Relaxed structures: P63/mmc Ho(0001) on Fm-3m MgO(100)

5 cells of Ho(0001) on 6 of MgO(100), with [1-100] along [011]; the film is strained by −1.2% and −5.0% in the plane and +2.7% along its normal. The learned potential PET-MAD placed the film on the substrate, for up to three pairs of terminations. DFT then relaxed up to 6 Å on each side of the interface, with the rest of the substrate held and the rest of the film rigid, and the same atoms of each slab alone.

The interface (Ho25Mg54O54), relaxed in r2SCAN+rVV10:
133
Lattice="-5.9181 0 0 -2.9591 -8.8772 0 0 0 44.8" pbc="T T F"
O -7.4 -7.398 6.803
O -4.441 -7.398 6.803
Mg -5.921 -5.918 6.819
Mg -2.962 -5.918 6.819
O -4.441 -4.439 6.803
O -1.482 -4.439 6.803
Mg -5.921 -2.959 6.819
Mg -2.962 -2.959 6.819
O -4.441 -1.48 6.803
O -1.482 -1.48 6.803
Mg -2.962 0 6.819
Mg -0.003 0 6.819
Mg -7.4 -7.398 8.907
Mg -4.441 -7.398 8.907
O -5.921 -5.919 8.926
O -2.962 -5.919 8.926
Mg -4.441 -4.439 8.907
Mg -1.482 -4.439 8.907
O -5.921 -2.96 8.926
O -2.962 -2.96 8.926
Mg -4.441 -1.48 8.907
Mg -1.482 -1.48 8.907
O -2.962 -0.001 8.926
O -0.003 -0.001 8.926
O -7.399 -7.398 11.019
O -4.44 -7.398 11.019
Mg -5.92 -5.918 11.002
Mg -2.961 -5.918 11.002
O -4.44 -4.439 11.019
O -1.481 -4.439 11.019
Mg -5.92 -2.959 11.002
Mg -2.961 -2.959 11.002
O -4.44 -1.48 11.019
O -1.481 -1.48 11.019
Mg -2.961 0 11.002
Mg -0.002 0 11.002
Mg -7.398 -7.398 13.102
Mg -4.439 -7.398 13.102
O -5.918 -5.918 13.102
O -2.959 -5.918 13.102
Mg -4.439 -4.439 13.102
Mg -1.48 -4.439 13.102
O -5.918 -2.959 13.102
O -2.959 -2.959 13.102
Mg -4.439 -1.48 13.102
Mg -1.48 -1.48 13.102
O -2.959 0 13.102
O 0 0 13.102
O -7.398 -7.398 15.194
O -4.439 -7.398 15.194
Mg -5.918 -5.918 15.194
Mg -2.959 -5.918 15.194
O -4.439 -4.439 15.194
O -1.48 -4.439 15.194
Mg -5.918 -2.959 15.194
Mg -2.959 -2.959 15.194
O -4.439 -1.48 15.194
O -1.48 -1.48 15.194
Mg -2.959 0 15.194
Mg 0 0 15.194
Mg -7.398 -7.398 17.287
Mg -4.439 -7.398 17.287
O -5.918 -5.918 17.287
O -2.959 -5.918 17.287
Mg -4.439 -4.439 17.287
Mg -1.48 -4.439 17.287
O -5.918 -2.959 17.287
O -2.959 -2.959 17.287
Mg -4.439 -1.48 17.287
Mg -1.48 -1.48 17.287
O -2.959 0 17.287
O 0 0 17.287
Mg -5.914 -8.875 19.384
Mg -2.961 -8.875 19.384
O -7.396 -7.398 19.402
O -4.437 -7.398 19.39
Mg -5.913 -5.921 19.384
Mg -2.961 -5.921 19.384
O -7.396 -4.445 19.391
O -4.438 -4.437 19.388
Mg -5.917 -2.959 19.379
Mg -2.958 -2.959 19.379
O -4.437 -1.473 19.392
O -1.478 -1.48 19.388
Mg -7.397 -7.398 21.495
Mg -4.435 -7.398 21.497
O -5.893 -5.918 21.501
O -2.98 -5.917 21.502
Mg -7.396 -4.449 21.474
Mg -4.436 -4.441 21.478
O -5.917 -2.958 21.478
O -2.956 -2.959 21.478
Mg -4.436 -1.47 21.476
Mg -1.477 -1.477 21.477
O -2.932 0 21.503
O -0.022 -0.002 21.505
O -7.394 -7.396 23.532
O -7.394 -4.435 23.527
Mg -5.915 -2.963 23.548
Mg -2.958 -2.961 23.547
O -4.433 -1.486 23.527
Mg -5.955 -5.906 23.619
Mg -2.915 -5.904 23.628
Mg -5.871 -0.011 23.632
Mg -2.998 -0.009 23.623
O -4.438 -4.397 23.71
O -1.478 -1.523 23.726
O -4.436 -7.396 23.76
Ho -4.433 -7.388 26.114
Ho -4.429 -4.052 26.18
Ho -1.468 -1.841 26.155
Ho -7.386 -5.473 26.622
Ho -4.418 -0.403 26.64
Ho -2.472 -7.372 29.209
Ho -5.394 -5.624 29.25
Ho -2.495 -3.741 29.207
Ho -5.456 -2.126 29.203
Ho -2.432 -0.255 29.256
Ho -4.492 -7.384 32.028
Ho -7.451 -5.608 32.028
Ho -4.492 -3.833 32.028
Ho -1.533 -2.057 32.028
Ho -4.492 -0.282 32.028
Ho -2.469 -7.384 34.979
Ho -5.428 -5.609 34.979
Ho -2.469 -3.833 34.979
Ho -5.428 -2.058 34.979
Ho -2.469 -0.282 34.979
Ho -4.501 -7.396 37.809
Ho -7.46 -5.62 37.809
Ho -4.501 -3.845 37.809
Ho -1.542 -2.069 37.809
Ho -4.501 -0.294 37.809

The strained slab of P63/mmc Ho(0001) alone (Ho25), relaxed in r2SCAN+rVV10:
25
Lattice="-5.9181 0 0 -2.9591 -8.8772 0 0 0 25.6" pbc="T T F"
Ho -4.483 -7.367 7.183
Ho -7.442 -5.592 7.182
Ho -4.483 -3.816 7.182
Ho -1.524 -2.041 7.183
Ho -4.483 -0.266 7.182
Ho -8.355 -7.366 9.96
Ho -5.395 -5.59 9.96
Ho -2.436 -3.815 9.96
Ho -5.395 -2.039 9.96
Ho -2.436 -0.264 9.96
Ho -4.455 -7.374 12.801
Ho -7.414 -5.598 12.801
Ho -4.455 -3.823 12.801
Ho -1.496 -2.047 12.801
Ho -4.455 -0.272 12.801
Ho -8.351 -7.374 15.752
Ho -5.392 -5.599 15.752
Ho -2.433 -3.823 15.752
Ho -5.392 -2.048 15.752
Ho -2.432 -0.273 15.752
Ho -4.464 -7.386 18.582
Ho -7.423 -5.61 18.582
Ho -4.464 -3.835 18.582
Ho -1.505 -2.059 18.582
Ho -4.464 -0.284 18.582
